Relaxed structures: Mo0.75W0.25Se2 on ZrSe2

In the stack, the two sheets are strained by up to about 3% to share a cell.

The stack (Mo12Se58W4Zr13), relaxed in r2SCAN+rVV10:
87
Lattice="13.4617 0 0 -6.7308 11.6581 0 0 0 23.9191" pbc="T T F"
Se 7.768 0.299 6.973
Se 4.141 1.197 6.972
Se 0.517 2.092 6.973
Se 10.355 2.988 6.972
Se 6.731 3.886 6.973
Se 3.106 4.782 6.973
Se -0.519 5.678 6.973
Se 9.319 6.576 6.973
Se 5.696 7.473 6.972
Se 2.072 8.369 6.973
Se -1.554 9.268 6.973
Se -5.178 10.165 6.973
Se 4.661 11.06 6.973
Zr 0 0 8.565
Zr 9.838 0.898 8.567
Zr 6.211 1.794 8.566
Zr 2.589 2.691 8.568
Zr -1.036 3.586 8.569
Zr 8.802 4.483 8.567
Zr 5.178 5.382 8.567
Zr 1.554 6.276 8.566
Zr -2.072 7.174 8.566
Zr 7.766 8.07 8.567
Zr 4.144 8.968 8.567
Zr 0.519 9.865 8.565
Zr -3.108 10.762 8.567
Se 2.071 0.602 10.163
Se 11.909 1.493 10.164
Se 8.288 2.391 10.161
Se 4.661 3.29 10.163
Se 1.032 4.182 10.162
Se -2.593 5.084 10.161
Se 7.249 5.98 10.164
Se 3.623 6.869 10.159
Se -0.003 7.771 10.15
Se -3.628 8.674 10.157
Se 6.214 9.564 10.163
Se 2.593 10.459 10.154
Se -1.031 11.363 10.153
Se 0.308 2.115 13.61
Se 3.677 2.112 13.614
Se 7.033 2.114 13.616
Se 10.406 2.116 13.613
Se -1.367 5.025 13.616
Se 1.997 5.031 13.614
Se 5.359 5.026 13.611
Se 8.724 5.026 13.61
Se -3.055 7.939 13.621
Se 0.315 7.945 13.629
Se 3.673 7.949 13.619
Se 7.044 7.942 13.613
Se -4.738 10.849 13.614
Se -1.376 10.852 13.622
Se 1.988 10.857 13.623
Se 5.355 10.858 13.61
Mo 0.304 0.167 15.253
Mo 3.679 0.166 15.258
Mo 7.033 0.168 15.26
Mo 10.411 0.168 15.257
W -1.372 3.084 15.255
Mo 1.993 3.091 15.255
W 5.356 3.086 15.256
Mo 8.722 3.091 15.256
Mo -3.06 5.993 15.257
Mo 0.317 5.995 15.259
Mo 3.672 5.997 15.256
Mo 7.047 5.995 15.255
W -4.738 8.912 15.257
Mo -1.373 8.918 15.263
W 1.994 8.916 15.261
Mo 5.359 8.921 15.256
Se 0.308 2.114 16.895
Se 3.678 2.115 16.897
Se 7.038 2.115 16.897
Se 10.41 2.115 16.896
Se -1.373 5.024 16.897
Se 1.994 5.027 16.9
Se 5.358 5.026 16.896
Se 8.723 5.027 16.899
Se -3.058 7.943 16.899
Se 0.314 7.943 16.901
Se 3.674 7.944 16.898
Se 7.044 7.943 16.897
Se -4.739 10.854 16.897
Se -1.374 10.857 16.902
Se 1.993 10.856 16.899
Se 5.358 10.857 16.899
